Relaxed structures: amorphous SiO2/HfO2 with an oxide layer of 50% Al and 50% Ce

Each slab has the added oxide between SiO2 below and HfO2 above. Learned potentials melted, quenched and relaxed it. DFT then relaxed only its middle, for up to 12 steps.

A slab (Al4Ce4Hf24O110Si24), relaxed in r2SCAN:
166
Lattice="10.5 0 0 0 10.5 0 0 0 29" pbc="T T F"
O 0.204 5.249 5.244
O 2.096 7.242 5.377
O 9.776 2.42 5.499
O 7.091 1.838 5.645
O 10 7.893 5.6
O 7.37 8.236 5.582
O 4.869 7.239 5.713
O 8.949 10.359 5.708
Si 0.604 6.722 5.865
Si 8.625 1.405 6.131
Si 10.411 3.842 6.081
O 4.255 3.054 6.249
Si 3.409 7.758 6.222
Si 8.78 8.806 6.181
O 3.461 9.398 6.247
Si 6.324 7.329 6.435
Si 5.748 2.313 6.532
O 7.015 5.874 6.624
O 1.421 3.504 6.664
O 9.135 4.276 6.994
O 5.224 0.851 7.053
O 2.651 1.291 7.24
Si 2.862 2.906 7.171
Si 3.783 0.12 7.278
O 6.499 3.457 7.404
Si 7.624 4.631 7.448
O 0.657 6.54 7.482
O 3.221 7.095 7.7
O 8.755 1.414 7.774
O 8.639 8.682 7.83
O 6.136 8.044 7.899
Si 1.826 6.92 8.524
O 3.176 3.6 8.629
O 3.758 9.966 8.739
Si 7.291 8.768 8.789
O 7.843 4.937 9.012
O 7.026 10.352 9.037
Si 8.172 1.018 9.22
O 1.599 8.335 9.276
O 2.078 5.773 9.636
O 7.55 2.349 9.946
Si 2.805 9.312 9.852
O 9.448 0.404 9.984
Si 2.674 4.321 10.009
O 7.532 8.045 10.203
Si 7.819 3.936 10.306
O 1.984 10.474 10.573
O 3.738 8.4 10.8
O 1.525 3.612 10.937
O 9.349 3.99 10.851
O 3.982 4.25 10.985
O 6.634 4.489 11.28
Ce 0.14 10.352 11.608
Si 0.081 3.432 11.736
Si 7.488 8.427 11.787
O 0.072 1.841 12.045
Si 5.199 4.841 11.967
O 4.898 6.422 12.088
O 8.369 9.745 12.142
Si 4.521 7.993 12.156
O 5.942 8.791 12.196
O 5.305 1.414 12.267
O 8.15 7.187 12.573
Ce 3.661 2.21 12.878
O 2.561 0.367 13.083
O 0.026 4.136 13.189
Ce 7.236 0.897 13.414
O 8.27 2.746 13.361
O 4.96 4.048 13.356
O 3.502 8.36 13.381
O 0.847 9.158 13.767
Si 2.456 9.499 13.932
Si 9.21 3.825 14.169
O 8.318 5.181 14.246
Si 8.047 6.762 14.159
O 6.548 7.2 14.57
O 6.165 0.027 14.843
O 9.28 7.488 14.985
Al 10.046 9.136 15.04
O 8.838 10.391 14.975
O 4.112 1.835 15.08
O 2.889 9.849 15.464
O 9.622 3.281 15.604
Si 3.154 0.891 16.034
O 4.155 5.583 16.032
O 1.107 5.874 16.009
O 7.117 2.203 16.09
Ce 5.302 3.74 16.112
O 1.795 1.718 16.198
Hf 5.614 7.126 16.34
Hf 7.347 0.115 16.493
O 6.712 5.491 16.53
O 0.383 8.713 16.508
Al 10.364 6.956 16.561
O 7.036 8.666 16.799
Al 8.685 2.601 16.89
Hf 2.454 5.499 17.366
O 3.654 7.611 17.482
O 3.647 0.586 17.562
O 3.468 3.552 17.564
O 8.927 0.993 17.699
O 9.109 6.569 17.759
Hf 1.995 8.905 18.041
O 6.238 0.045 18.23
Hf 1.882 2.151 18.2
O 8.596 3.713 18.23
O 5.943 3.772 18.172
O 1.018 3.975 18.178
O 1.067 0.226 18.301
O 1.139 7.108 18.256
O 6.128 7.183 18.418
Hf 7.285 5.33 18.552
Al 6.91 8.874 18.666
O 8.587 9.002 19.247
O 3.409 5.565 19.299
Hf 9.912 0.141 19.423
Hf 4.669 0.381 19.524
Hf 4.506 3.717 19.579
Hf 10.044 4.029 19.611
Hf 9.926 7.2 19.558
Hf 4.421 7.29 19.598
O 3.327 9.089 19.572
O 3.23 2.022 19.701
O 0.24 2.061 19.89
O 8.612 5.59 20.02
O 0.545 8.975 19.973
O 5.728 2.019 20.112
O 5.827 5.417 20.104
O 5.812 9.002 20.099
O 0.621 5.606 20.161
O 4.615 0.274 21.708
O 9.866 0.275 21.707
O 4.615 3.775 21.71
O 9.866 3.774 21.704
O 4.615 7.273 21.706
O 9.865 7.28 21.706
O 1.894 0.279 21.901
O 7.144 0.272 21.907
O 1.894 3.777 21.903
O 7.142 3.771 21.903
O 1.893 7.28 21.898
O 7.143 7.276 21.905
Hf 0.78 2.028 22.189
Hf 6.028 2.021 22.193
Hf 0.779 5.529 22.187
Hf 6.029 5.523 22.192
Hf 0.776 9.029 22.188
Hf 6.029 9.024 22.192
Hf 3.363 0.275 23.293
Hf 8.617 0.273 23.295
Hf 3.365 3.776 23.294
Hf 8.616 3.773 23.29
Hf 3.363 7.277 23.29
Hf 8.616 7.276 23.293
O 2.218 2.028 23.718
O 4.66 2.024 23.666
O 7.469 2.024 23.72
O 9.911 2.027 23.663
O 2.219 5.529 23.714
O 4.662 5.528 23.666
O 7.471 5.523 23.715
O 9.912 5.528 23.66
O 2.212 9.028 23.717
O 4.654 9.024 23.66
O 7.464 9.025 23.725
O 9.907 9.029 23.662

A slab (Al4Ce4Hf24O110Si24), relaxed in r2SCAN:
166
Lattice="10.5 0 0 0 10.5 0 0 0 29" pbc="T T F"
O 7.592 0.254 5.348
O 5.003 0.852 5.339
O 8.409 8.034 5.354
O 2.281 0.068 5.625
O 10.147 10.115 5.574
O 7.334 5.437 5.726
O 4.732 4.597 5.788
O 6.743 2.852 5.894
Si 8.635 9.6 5.876
Si 6.46 1.243 6.009
Si 3.574 0.929 6.137
O 3.147 2.494 6.092
O 2.041 4.934 6.062
O 9.927 5.965 6.159
Si 8.407 6.592 6.184
Si 6.264 4.363 6.344
Si 3.355 4.049 6.477
Si 0.918 10.482 6.523
Si 0.693 5.272 6.93
O 0.814 1.424 7.245
O 8.428 9.501 7.485
O 3.861 0.274 7.613
O 6.341 0.931 7.601
O 0.218 3.897 7.594
O 7.872 6.981 7.676
O 0.94 9.397 7.727
O 5.873 8.886 7.792
O 6.105 4.55 7.975
O 3.555 4.084 8.102
O 1.153 6.205 8.157
Si 7.405 8.448 8.181
Si 0.314 2.493 8.335
Si 5.293 10.36 8.253
O 9.287 2.164 8.729
Si 4.897 4.13 9.016
O 3.102 8.121 9.02
Si 1.717 9.02 9.095
O 1.255 2.421 9.659
O 4.649 5.614 9.729
Si 0.924 6.502 9.755
O 7.369 8.487 9.802
O 5.137 2.816 9.9
O 0.598 8.106 9.874
O 5.373 10.238 9.875
O 1.919 10.398 9.898
Si 3.75 6.929 10.042
Si 8.982 2.113 10.345
O 10.151 5.739 10.346
O 2.33 6.287 10.572
Si 1.211 1.131 10.661
O 7.454 1.779 10.715
Si 6.029 8.954 10.697
O 10.035 0.893 10.854
O 4.822 7.845 10.906
Si 6.066 2.531 11.241
O 9.476 3.399 11.15
Si 9.669 4.923 11.679
O 6.302 4.014 11.762
O 1.945 1.345 12.066
O 6.737 9.176 12.106
Ce 9.341 9.326 12.121
O 5.38 1.613 12.347
O 8.299 5.42 12.305
O 1.037 9.492 12.427
O 0.344 5.096 12.732
Si 6.968 4.799 13.042
O 3.798 10.212 13.001
Si 2.166 10.489 13.012
O 9.389 7.695 13.213
O 6.058 6.088 13.432
O 2.336 3.75 13.62
Si 4.839 0.849 13.678
Si 1.557 5.165 13.759
O 2.464 6.5 13.792
Ce 5.636 8.084 13.948
O 8.896 10.121 14.116
O 7.188 3.748 14.2
O 5.951 10.419 14.387
O 1.934 0.265 14.56
Al 9.096 8.374 14.798
O 4.248 1.782 14.856
O 7.418 8.459 15.219
O 1.142 5.077 15.376
Al 7.439 10.418 15.413
Ce 2.314 2.891 15.528
O 4.281 8.029 15.532
O 0.021 8.722 15.707
Al 0.7 10.38 15.694
O 0.215 1.557 15.837
O 7.466 1.612 15.85
Al 7.821 3.393 15.836
O 8.945 4.829 15.81
Hf 2.755 6.6 15.84
O 3.841 5.007 15.953
Ce 5.347 1.472 17.144
O 6.451 3.632 17.102
O 6.573 9.995 17.113
Hf 10.155 5.02 17.293
O 1.226 6.799 17.291
O 3.713 3.003 17.42
O 1.099 3.356 17.43
O 1.26 10.213 17.395
O 8.991 3.085 17.535
O 6.265 6.703 17.463
O 9.156 6.902 17.541
O 3.995 10.209 17.465
O 9.202 10.252 17.543
Hf 5.072 5.07 17.708
O 3.764 6.849 17.689
Hf 5.148 8.477 17.782
Hf 10.351 1.558 17.858
Hf 10.436 8.497 17.889
O 6.646 1.516 18.913
Hf 7.726 6.716 19.003
Hf 7.784 10.249 19.011
Hf 2.655 10.312 19.026
Hf 2.465 3.256 19.071
Hf 7.692 3.324 19.082
Hf 2.359 6.689 19.143
O 1.348 1.511 19.223
O 6.62 8.533 19.209
O 1.342 5.007 19.263
O 6.545 4.984 19.282
O 9.093 5.001 19.326
O 1.376 8.494 19.296
O 3.896 4.922 19.404
O 3.871 1.464 19.505
O 9.1 1.452 19.546
O 9.135 8.531 19.505
O 3.951 8.59 19.487
O 2.76 3.246 21.143
O 2.757 6.75 21.148
O 2.755 10.241 21.143
O 8.008 3.249 21.154
O 8.004 6.752 21.16
O 8.003 10.245 21.156
O 0.036 3.247 21.349
O 5.288 3.245 21.344
O 0.033 6.747 21.348
O 5.287 6.745 21.341
O 5.284 10.243 21.349
O 0.031 10.242 21.352
Hf 4.175 1.494 21.627
Hf 9.423 1.495 21.638
Hf 4.173 4.995 21.626
Hf 9.421 4.996 21.641
Hf 4.17 8.493 21.629
Hf 9.417 8.495 21.643
Hf 1.513 3.243 22.732
Hf 6.758 3.244 22.738
Hf 1.508 6.744 22.734
Hf 6.752 6.744 22.741
Hf 1.511 10.241 22.733
Hf 6.757 10.243 22.741
O 2.806 1.491 23.097
O 8.053 1.496 23.109
O 2.806 4.99 23.1
O 8.053 4.992 23.115
O 2.806 8.497 23.107
O 8.053 8.499 23.121
O 0.366 1.495 23.161
O 5.611 1.496 23.16
O 0.365 4.997 23.163
O 5.61 4.997 23.158
O 0.364 8.492 23.165
O 5.609 8.491 23.16

A slab (Al4Ce4Hf24O110Si24), relaxed in r2SCAN:
166
Lattice="10.5 0 0 0 10.5 0 0 0 29" pbc="T T F"
O 1.678 7.81 5.132
O 2.26 10.498 5.364
O 1.025 2.388 5.574
O 1.518 5.007 5.63
O 9.948 6.637 5.597
O 4.038 8.484 5.784
O 7.526 5.428 5.903
Si 1.042 6.544 5.913
Si 2.509 8.99 5.89
Si 2.102 1.363 6.24
O 3.497 2.172 6.23
O 5.747 3.474 6.304
Si 0.705 3.779 6.349
O 9.637 4.157 6.323
O 5.216 6.1 6.264
O 5.687 0.768 6.39
Si 9.001 5.64 6.451
Si 4.978 2.168 6.844
Si 6.244 4.941 6.75
Si 4.938 7.596 6.792
O 6.199 8.6 7.064
O 2.074 9.091 7.442
O 1.365 6.654 7.512
Si 6.011 10.142 7.531
O 1.629 1.094 7.788
O 8.922 6.267 7.943
O 0.963 3.523 7.951
O 7.383 0.137 8.199
O 9.574 1.588 8.248
O 4.189 7.248 8.16
O 6.573 4.87 8.357
Si 1.471 7.997 8.438
O 4.911 2.234 8.487
Si 0.591 2.062 8.592
O 4.709 10.22 8.557
O 10.448 8.305 8.865
Si 8.236 1.189 9.067
Si 9.158 7.35 9.118
O 7.403 2.555 9.238
O 7.747 8.018 9.52
Si 4.646 0.997 9.568
Si 6.743 3.94 9.679
Si 3.834 7.132 9.719
O 2.38 7.868 9.786
O 3.559 5.584 10.102
O 0.908 2.087 10.181
O 3.274 1.038 10.378
O 9.642 6.523 10.435
O 8.475 0.502 10.497
O 5.425 3.844 10.626
O 7.863 4.587 10.639
O 5.829 0.8 10.666
O 4.974 7.718 10.737
Al 6.712 8.004 10.897
Si 2.178 1.919 11.215
Si 4.046 4.498 11.201
O 2.928 3.365 11.439
Si 8.613 5.761 11.378
Si 7.177 0.4 11.48
O 7.487 6.786 12.023
O 7.049 9.355 11.995
O 1.733 1.218 12.594
O 9.546 5.239 12.555
O 4.307 5.357 12.586
O 7.472 1.41 12.668
O 0.789 3.433 13.601
O 1.696 6.9 13.568
Ce 3.844 7.126 13.627
Si 10.019 4.317 13.741
Ce 7.706 7.906 14.121
O 8.741 3.453 14.29
O 5.747 8.279 14.265
O 9.845 8.026 14.387
Hf 1.227 1.722 14.521
Hf 7.947 1.44 14.553
Si 0.523 6.953 14.644
O 9.774 0.713 14.767
O 5.844 1.168 14.841
O 10.291 5.494 14.923
O 3.039 2.112 15.009
O 3.342 8.993 15.206
O 7.854 9.785 15.432
O 4.322 6.294 15.533
Al 4.645 2.318 15.577
O 7.049 5.943 15.617
O 5.434 3.86 15.757
O 1.038 10.143 16.025
Si 5.557 5.414 16.111
O 1.25 7.463 16.053
Ce 5.504 9.945 16.129
Si 2.085 8.944 16.185
Al 9.657 9.985 16.229
O 7.835 2.257 16.425
O 0.361 2.652 16.397
Ce 8.612 4.312 16.406
O 4.635 1.387 17.078
O 9.739 8.562 17.464
O 5.496 8.403 17.666
O 2.564 8.744 17.749
O 9.44 0.483 17.805
O 5.388 5.636 17.758
O 9.753 5.61 17.846
O 6.617 0.057 17.935
Hf 0.53 1.877 18.203
O 7.52 4.096 18.19
O 2.335 6.144 18.153
Hf 0.518 7.161 18.197
O 2.407 1.076 18.382
Hf 7.562 1.816 18.399
Hf 4.078 7.197 18.387
Al 4.141 1.828 18.716
O 3.755 3.522 19.025
O 9.249 2.661 19.133
O 0.93 3.54 19.224
O 5.903 2.52 19.261
Hf 5.878 4.517 19.484
Hf 9.384 9.64 19.491
Hf 9.376 4.606 19.61
Hf 2.374 4.752 19.632
O 0.695 8.553 19.647
Hf 6.103 9.484 19.575
Hf 2.396 9.921 19.593
O 7.762 8.48 19.688
O 4.112 8.547 19.833
O 0.577 0.532 20.032
O 4.225 0.57 20.01
O 4.259 5.873 20.038
O 7.745 0.529 20.073
O 7.615 5.52 20.141
O 0.52 5.918 20.059
O 2.412 4.616 21.716
O 5.914 4.616 21.717
O 9.414 4.617 21.719
O 2.413 9.866 21.704
O 5.911 9.868 21.705
O 9.414 9.871 21.703
O 2.412 1.892 21.899
O 5.913 1.892 21.903
O 9.413 1.897 21.901
O 2.413 7.14 21.91
O 5.914 7.14 21.909
O 9.414 7.143 21.899
Hf 0.662 0.777 22.186
Hf 4.162 0.776 22.185
Hf 7.663 0.779 22.186
Hf 0.662 6.025 22.2
Hf 4.163 6.026 22.201
Hf 7.664 6.025 22.201
Hf 2.413 3.358 23.295
Hf 5.913 3.358 23.297
Hf 9.413 3.359 23.299
Hf 2.413 8.614 23.292
Hf 5.914 8.615 23.291
Hf 9.414 8.613 23.286
O 0.663 2.209 23.717
O 4.161 2.209 23.715
O 7.663 2.209 23.719
O 0.664 4.652 23.672
O 4.162 4.651 23.67
O 7.662 4.651 23.673
O 0.658 7.464 23.721
O 4.163 7.465 23.724
O 7.667 7.465 23.721
O 0.662 9.904 23.657
O 4.161 9.905 23.658
O 7.66 9.904 23.654

A slab (Al4Ce4Hf24O110Si24), relaxed in r2SCAN:
166
Lattice="10.5 0 0 0 10.5 0 0 0 29" pbc="T T F"
O 0.426 2.668 5.117
O 3.056 2.138 5.239
O 5.72 2.302 5.182
O 8.345 2.953 5.27
O 6.562 4.777 5.748
Si 6.883 3.196 5.877
Si 4.426 1.811 6.03
Si 9.728 3.36 5.978
Si 1.737 2.535 6.073
O 10.031 4.957 6.103
O 4.343 6.039 6.072
O 3.531 8.483 6.151
O 1.696 6.511 6.251
O 4.562 0.267 6.407
Si 3.181 6.99 6.652
O 1.871 3.975 6.842
Si 5.746 5.693 6.797
Si 0.891 5.282 6.943
O 1.403 1.349 7.149
O 6.633 6.939 7.285
Si 4.098 9.515 7.273
O 4.299 2.592 7.453
O 6.863 2.815 7.472
O 9.836 2.84 7.532
O 9.449 0.381 8.007
Si 0.095 1.511 8.105
O 5.412 4.876 8.158
O 5.341 8.984 8.162
Si 5.512 3.273 8.272
O 3.284 7.019 8.287
O 7.892 8.933 8.334
O 2.936 9.624 8.425
O 0.522 5.616 8.481
Si 6.588 8.017 8.489
Si 8.557 10.136 9.147
Si 2.835 8.263 9.303
O 1.236 8.03 9.452
O 0.657 1.542 9.581
O 5.478 2.891 9.811
Si 0.666 6.554 9.778
O 7.413 0.491 9.943
O 6.483 7.238 9.914
O 9.374 9.529 10.4
O 9.764 6.921 10.531
O 2.999 2.34 10.592
O 3.642 8.354 10.669
Si 1.47 1.863 10.935
O 1.634 5.904 10.88
Si 4.55 2.33 10.997
Si 6.196 6.411 11.278
O 4.724 5.696 11.379
Si 9.659 8.307 11.395
Si 6.923 0.724 11.485
O 5.304 0.973 11.459
O 0.478 2.86 11.693
O 1.722 0.49 11.766
O 7.393 5.464 11.779
O 7.726 1.987 12.102
O 4.74 3.317 12.281
O 0.35 8.826 12.332
O 5.875 7.646 12.411
O 8.472 7.815 12.442
Al 3.935 8.218 12.355
Al 9.505 2.355 12.501
Si 1.655 5.992 12.516
O 7.117 9.985 12.527
Si 4.145 4.807 12.657
O 2.556 4.656 12.867
Al 8.926 5.633 12.912
Si 0.732 10.331 12.885
O 9.943 0.766 13.086
O 0.146 6.05 13.052
O 2.728 7.135 13.059
Si 7.138 8.501 13.129
O 8.968 3.865 13.2
O 4.408 9.475 13.452
Ce 6.784 3.674 13.761
O 4.927 5.231 14
O 1.602 10.094 14.21
O 7.8 5.834 14.299
O 7.224 8.266 14.727
O 4.957 2.425 14.911
Ce 4.097 0.268 15.025
O 7.328 3.325 15.624
Si 7.598 6.831 15.568
Ce 3.885 6.601 15.846
O 3.158 8.523 15.815
Hf 1.281 9.466 16.132
O 9.925 10.184 16.214
O 2.428 0.504 16.506
O 5.651 0.52 16.478
O 6.261 6.519 16.486
O 8.918 6.677 16.48
O 2.159 5.946 16.584
Hf 5.816 2.621 16.709
O 4.921 4.129 17.844
O 7.312 1.796 18.026
Ce 9.387 0.359 18.086
O 4.23 1.752 18.194
O 0.589 4.412 18.234
O 7.65 4.403 18.167
Hf 9.378 5.617 18.197
O 1.07 9.395 18.178
O 7.463 9.622 18.248
O 0.716 1.593 18.272
O 4.054 6.662 18.253
O 4.141 9.676 18.398
Hf 5.837 0.371 18.631
Hf 2.488 0.566 18.627
Hf 6.064 5.796 18.564
Hf 2.029 5.922 18.655
O 0.216 6.956 18.924
O 7.945 6.742 19.004
Hf 0.568 3.033 19.736
Hf 7.648 3.092 19.75
Hf 4.239 3.157 19.732
O 9.299 1.916 19.846
Hf 4.078 8.273 19.798
Al 0.815 8.532 19.878
Hf 7.594 8.453 19.85
O 2.463 2.09 20.002
O 5.817 7.273 19.95
O 2.299 7.396 20.016
O 5.894 1.947 20.079
O 2.568 4.59 20.079
O 9.542 9.346 20.064
O 5.906 4.539 20.221
O 9.38 4.47 20.183
O 5.923 9.718 20.301
O 2.311 9.834 20.282
O 0.669 3.339 21.888
O 4.171 3.339 21.884
O 7.679 3.337 21.888
O 0.668 8.591 21.877
O 4.17 8.592 21.878
O 7.674 8.586 21.88
O 0.668 0.618 22.071
O 4.173 0.618 22.074
O 7.672 0.614 22.069
O 0.667 5.865 22.079
O 4.168 5.864 22.081
O 7.671 5.864 22.08
Hf 9.419 4.747 22.375
Hf 2.416 4.75 22.37
Hf 5.919 4.752 22.372
Hf 2.418 10.003 22.358
Hf 5.921 10.001 22.361
Hf 9.42 9.997 22.357
Hf 0.669 2.082 23.467
Hf 4.172 2.086 23.466
Hf 7.672 2.079 23.467
Hf 0.667 7.339 23.463
Hf 4.167 7.34 23.464
Hf 7.67 7.337 23.466
O 2.421 3.377 23.841
O 5.919 3.378 23.841
O 9.42 3.374 23.849
O 2.416 8.631 23.83
O 5.915 8.632 23.836
O 9.419 8.629 23.836
O 2.419 0.936 23.886
O 5.924 0.936 23.89
O 9.418 0.931 23.887
O 2.416 6.19 23.894
O 5.919 6.192 23.893
O 9.417 6.188 23.897

A slab (Al4Ce4Hf24O110Si24), relaxed in r2SCAN:
166
Lattice="10.5 0 0 0 10.5 0 0 0 29" pbc="T T F"
O 8.34 2.939 5.178
O 9.342 5.638 5.417
O 2.795 9.296 5.608
O 0.24 7.899 5.741
O 4.373 0.968 5.766
O 0.444 3.66 5.776
Si 9.357 4.074 5.864
O 2.63 5.498 5.882
O 7.881 7.636 6.138
O 5.598 9.187 6.188
O 5.832 3.13 6.306
Si 9.432 7.019 6.285
Si 4.148 9.952 6.313
O 2.979 3.093 6.383
Si 1.805 4.212 6.508
O 5.072 6.774 6.475
Si 1.552 8.604 6.481
Si 4.413 2.364 6.614
Si 7.42 2.819 6.586
Si 6.339 7.835 6.752
Si 3.541 6.37 6.93
O 8.438 3.956 7.262
O 2.469 7.542 7.345
O 0.802 9.751 7.344
O 7.462 1.465 7.519
O 9.897 6.681 7.825
O 3.784 10.035 7.906
O 1.189 4.68 7.964
O 4.423 2.023 8.202
O 3.766 5.393 8.205
O 6.7 7.83 8.33
Si 0.62 0.262 8.584
O 9.77 1.144 8.57
O 1.883 1.278 8.584
Si 3.447 0.871 8.767
Si 0.252 5.694 8.825
Si 8.202 1.289 8.974
O 7.303 5.477 9.197
Si 6.655 6.91 9.616
O 7.511 10.466 9.555
O 7.942 2.707 9.716
O 9.758 4.657 9.658
Si 4.257 5.346 9.818
Si 8.207 4.301 9.879
O 0.665 6.673 10.034
O 5.096 6.721 10.019
O 0.833 9.9 9.983
O 3.947 0.8 10.283
O 5.262 4.24 10.56
O 7.466 7.835 10.646
O 2.949 5.234 10.743
Si 7.337 9.454 10.832
O 5.792 9.652 11.335
O 7.763 4.525 11.46
O 3.051 9.327 11.518
Si 1.43 9.551 11.47
Si 4.329 10.318 11.496
Si 0.359 6.713 11.641
O 8.567 9.857 11.734
Si 6.162 4.415 11.944
O 0.95 8.127 12.049
O 2.341 3.031 12.223
Si 2.455 4.628 12.186
O 0.941 5.298 12.239
O 9.403 6.683 12.41
O 0.904 0.135 12.564
O 9.319 2.18 12.571
O 5.835 5.729 12.823
O 4.369 0.626 12.895
O 6.186 3.12 12.89
Hf 9.313 0.3 13.293
Ce 9.416 4.08 13.319
O 3.281 5.154 13.469
Ce 2.073 1.752 13.95
Hf 5.704 1.579 14.019
Si 9.312 7.205 14.025
O 7.421 0.485 14.067
O 8.822 8.728 14.241
O 0.677 3.41 14.442
O 0.28 6.884 14.585
Ce 4.755 6.089 14.672
O 8.309 6.089 14.687
O 4.048 2.433 14.808
O 10.228 0.933 14.984
O 2.868 7.468 15.045
O 8.687 3.509 15.216
O 3.169 10.239 15.526
O 5.16 8.372 15.593
Ce 7.199 9.489 15.848
Si 3.563 8.713 15.896
O 5.712 0.819 15.955
O 6.081 4.853 15.997
Hf 10.326 2.487 16.149
O 1.92 2.084 16.234
Hf 1.137 7.083 16.376
Hf 3.839 1.431 16.641
Hf 8.144 5.141 16.564
O 0.024 8.568 16.746
O 10.278 5.53 16.88
O 2.874 8.298 17.325
O 7.905 6.984 17.417
O 8.113 10.064 17.442
O 4.263 6.156 17.462
Al 5.252 4.733 17.609
O 10.432 1.147 17.709
O 4.224 3.261 17.72
O 9.011 3.482 17.684
O 4.148 0.186 18.225
Hf 10.105 9.698 18.25
O 6.766 4.741 18.541
O 1.44 6.462 18.523
Al 0.158 5.218 18.606
O 1.133 3.748 18.823
Hf 3.261 7.082 19.004
O 6.871 1.644 19.108
Al 0.459 2.11 19.066
O 1.268 9.504 19.195
O 2.039 1.53 19.446
Hf 7.937 3.249 19.381
Hf 7.784 7.307 19.372
O 6.463 8.745 19.363
Hf 5.72 0.127 19.509
Hf 3.135 3.312 19.461
Al 2.7 10.342 19.633
O 9.232 8.562 19.732
O 3.884 5.219 19.847
O 9.293 5.338 19.756
O 3.869 8.89 19.941
O 9.5 2.003 19.967
O 4.392 1.796 20.054
O 2.781 0.02 21.541
O 8.031 0.019 21.53
O 2.781 3.519 21.54
O 8.032 3.518 21.53
O 2.782 7.018 21.541
O 8.033 7.018 21.53
O 0.058 0.014 21.731
O 5.306 0.014 21.735
O 0.059 3.515 21.73
O 5.306 3.514 21.735
O 0.06 7.016 21.728
O 5.307 7.013 21.733
Hf 4.193 1.765 22.027
Hf 9.446 1.764 22.015
Hf 4.193 5.264 22.026
Hf 9.445 5.265 22.015
Hf 4.195 8.764 22.025
Hf 9.446 8.764 22.014
Hf 1.529 0.013 23.123
Hf 6.783 0.013 23.117
Hf 1.528 3.514 23.123
Hf 6.783 3.513 23.117
Hf 1.528 7.014 23.122
Hf 6.782 7.013 23.116
O 0.382 1.764 23.543
O 2.823 1.767 23.499
O 5.636 1.763 23.548
O 8.076 1.767 23.487
O 0.381 5.265 23.544
O 2.823 5.264 23.498
O 5.635 5.264 23.548
O 8.075 5.266 23.485
O 0.381 8.763 23.545
O 2.823 8.766 23.497
O 5.635 8.763 23.548
O 8.075 8.765 23.484
